Relaxed crystal structures

PbFeBr4 (C2/m), relaxed in r2SCAN+rVV10:
{"group": "C2/m", "cell": {"a": 14.077, "b": 4.028, "c": 7.252, "beta": 118.26}, "sites": [["Pb", "2a", 0, 0, 0], ["Fe", "2d", 0, 0.5, 0.5], ["Br", "4i", 0.1198, 0, 0.7507], ["Br", "4i", 0.3726, 0, 0.6657]]}

Pb2FeWO6 (R-3), relaxed in r2SCAN+rVV10:
{"group": "R-3", "cell": {"a": 5.659, "c": 13.588}, "sites": [["Pb", "6c", 0, 0, 0.2491], ["Fe", "3a", 0, 0, 0], ["W", "3b", 0, 0, 0.5], ["O", "18f", 0.0135, 0.4629, 0.2481]]}

Pb2FeWO6 (P21/c), relaxed in r2SCAN+rVV10:
{"group": "P2_1/n", "cell": {"a": 5.63, "b": 5.599, "c": 7.978, "beta": 90.14}, "sites": [["Pb", "4e", 0.9993, 0.5134, 0.2497], ["Fe", "2a", 0, 0, 0], ["W", "2d", 0, 0, 0.5], ["O", "4e", 0.0456, 0.9957, 0.2597], ["O", "4e", 0.7183, 0.7623, 0.0232], ["O", "4e", 0.7633, 0.2772, 0.0231]]}

Sr2PbFeO6 (P21/c), relaxed in r2SCAN+rVV10:
{"group": "P2_1/n", "cell": {"a": 5.648, "b": 5.593, "c": 8.243, "beta": 88.01}, "sites": [["Sr", "4e", 0.9911, 0.5275, 0.2456], ["Fe", "2a", 0, 0, 0], ["Pb", "2d", 0, 0, 0.5], ["O", "4e", 0.0682, 0.9907, 0.2506], ["O", "4e", 0.7411, 0.8029, 0.0372], ["O", "4e", 0.8072, 0.2637, 0.0349]]}

SrPbFe2O6 (Fm-3m), relaxed in r2SCAN+rVV10:
{"group": "Fm-3m", "cell": {"a": 7.668}, "sites": [["Sr", "4a", 0, 0, 0], ["Pb", "4b", 0.5, 0.5, 0.5], ["Fe", "8c", 0.25, 0.25, 0.25], ["O", "24d", 0, 0.25, 0.25]]}

Pb2MnFeO6 (I4mm), relaxed in r2SCAN+rVV10:
{"group": "I4mm", "cell": {"a": 5.329, "c": 8.275}, "sites": [["Pb", "4b", 0, 0.5, 0.295], ["Fe", "2a", 0, 0, 0.0394], ["Mn", "2a", 0, 0, 0.5209], ["O", "8c", 0.2483, 0.2483, -0.0022], ["O", "2a", 0, 0, 0.2674], ["O", "2a", 0, 0, 0.7338]]}

Pb2FeRuO6 (R3), relaxed in r2SCAN+rVV10:
{"group": "R3", "cell": {"a": 5.58, "c": 13.554}, "sites": [["Pb", "3a", 0, 0, 0.268], ["Pb", "3a", 0, 0, 0.7675], ["Fe", "3a", 0, 0, 0.0153], ["Ru", "3a", 0, 0, 0.5105], ["O", "9b", 0.2147, 0.3423, 0.0911], ["O", "9b", 0.7925, 0.6634, 0.9237]]}

Pb2FeMoO6 (I4mm), relaxed in r2SCAN+rVV10:
{"group": "I4mm", "cell": {"a": 5.611, "c": 7.945}, "sites": [["Pb", "4b", 0, 0.5, 0.29], ["Fe", "2a", 0, 0, 0.0209], ["Mo", "2a", 0, 0, 0.5168], ["O", "8c", 0.2549, 0.2549, 0.005], ["O", "2a", 0, 0, 0.2678], ["O", "2a", 0, 0, 0.7553]]}

Pb2FeOsO6 (R3), relaxed in r2SCAN+rVV10:
{"group": "R3", "cell": {"a": 5.603, "c": 13.618}, "sites": [["Pb", "3a", 0, 0, 0.268], ["Pb", "3a", 0, 0, 0.7694], ["Fe", "3a", 0, 0, 0.0139], ["Os", "3a", 0, 0, 0.5096], ["O", "9b", 0.2171, 0.3449, 0.0891], ["O", "9b", 0.7892, 0.6662, 0.9195]]}
